Relaxed point defects in Zr11SnN16 (Pm)

Each is one defect in a periodic cell, named by the atoms that it adds and removes. Nearby atoms may have rearranged, and its site needn't be the most stable one. Unless it was free, the lattice is the bulk crystal's, which may come from another functional.

One N vacancy (N63Sn4Zr44), relaxed in r2SCAN:
111
Lattice="9.8673 -6.5519 -0.0279 -19.7346 0 0.0559 -9.8183 13.1038 -10.7561" pbc="T T T"
N -3.95 6.552 -10.654
N -13.703 6.552 -10.59
N -13.757 9.864 -10.559
N -6.48 8.102 -10.504
N -16.251 8.211 -10.455
N -23.624 9.792 -10.532
N -16.347 11.554 -10.476
N -26.119 11.444 -10.427
Zr -18.313 8.199 -9.779
Zr -8.446 11.457 -9.807
Zr -8.503 8.237 -9.707
Zr -18.37 11.419 -9.679
Zr -11.574 6.552 -9.517
Zr -1.761 6.552 -9.408
Zr -21.513 9.848 -9.355
Zr -11.646 9.808 -9.383
Zr -14.581 4.919 -9.188
Zr -4.78 4.9 -9.2
Zr -14.581 8.185 -9.188
Zr -4.78 8.204 -9.2
N -9.634 6.552 -8.586
N -9.692 9.811 -8.471
N -19.604 6.552 -8.429
N -19.559 9.844 -8.443
N -12.372 4.938 -8.323
N -2.554 4.932 -8.348
N -22.289 8.172 -8.292
N -12.372 8.166 -8.323
N -17.337 4.909 -7.804
N -7.446 4.901 -7.814
N -4.827 6.552 -7.762
N -17.337 8.194 -7.804
N -7.446 8.203 -7.814
N -14.664 3.294 -7.703
N -4.797 3.258 -7.731
N -14.658 6.552 -7.705
Zr -19.497 4.921 -6.929
Zr -9.595 4.914 -6.917
Zr -19.497 8.183 -6.929
Zr -9.595 8.19 -6.917
Zr -16.538 3.277 -6.713
Zr -6.671 3.275 -6.741
Zr -16.575 6.552 -6.743
Zr -6.638 6.552 -6.687
Zr -3.45 1.627 -6.422
Zr -13.352 1.652 -6.382
Zr -13.317 4.925 -6.394
Zr -3.485 4.9 -6.41
N -1.389 1.625 -5.683
N -11.257 4.927 -5.655
N -11.261 1.633 -5.634
N -8.766 3.281 -5.554
N -21.128 4.919 -5.606
N -18.604 6.552 -5.554
N -8.74 6.552 -5.562
N -18.633 3.271 -5.526
N -5.978 1.608 -5.201
N -15.772 1.658 -5.198
N -15.845 4.944 -5.173
N -5.904 4.894 -5.226
N -13.314 0 -5.149
N -3.426 0 -5.082
N -13.296 3.299 -5.072
N -3.428 3.253 -5.1
Zr -11.249 3.285 -4.352
Zr -1.382 3.267 -4.38
Zr -11.299 0 -4.281
Zr -1.37 0 -4.341
Zr -8.048 1.663 -4.082
Zr -17.915 4.889 -4.054
Zr 1.838 -1.625 -4.04
Zr -17.896 1.625 -3.984
Zr -5.116 0 -3.909
Zr -14.978 3.264 -3.803
Zr -5.111 3.287 -3.831
Zr -14.823 0 -3.693
N -9.927 -1.596 -2.997
N -0.036 -1.64 -3.04
N 2.691 0 -3.027
N -9.927 1.596 -2.997
N -0.036 1.64 -3.04
N -17.097 3.293 -2.991
N -7.23 3.259 -3.019
N -7.349 0 -2.852
N -12.628 0 -2.588
N -12.259 -3.28 -2.412
N -2.392 -3.272 -2.44
N -2.373 0 -2.408
N -14.919 -1.702 -2.257
N -5.018 -1.61 -2.333
N -5.018 1.61 -2.333
N -14.919 1.702 -2.257
Sn -9.361 0 -1.637
Sn -10.227 -3.257 -1.504
Sn -0.359 -3.295 -1.532
Sn -0.33 0 -1.533
Zr 6.677 -4.898 -1.36
Zr -3.19 -1.654 -1.332
Zr -13.026 -1.608 -1.338
Zr -13.026 1.608 -1.338
Zr 3.469 -3.297 -1.067
Zr -6.398 -3.255 -1.039
Zr -16.245 0 -0.99
Zr -6.086 0 -1.041
N -8.478 -3.255 -0.388
N 1.389 -3.297 -0.416
N -18.323 0 -0.346
N -10.974 -4.926 -0.109
N -1.151 -4.835 -0.099
N -11.018 -1.717 -0.071
N -1.107 -1.626 -0.137
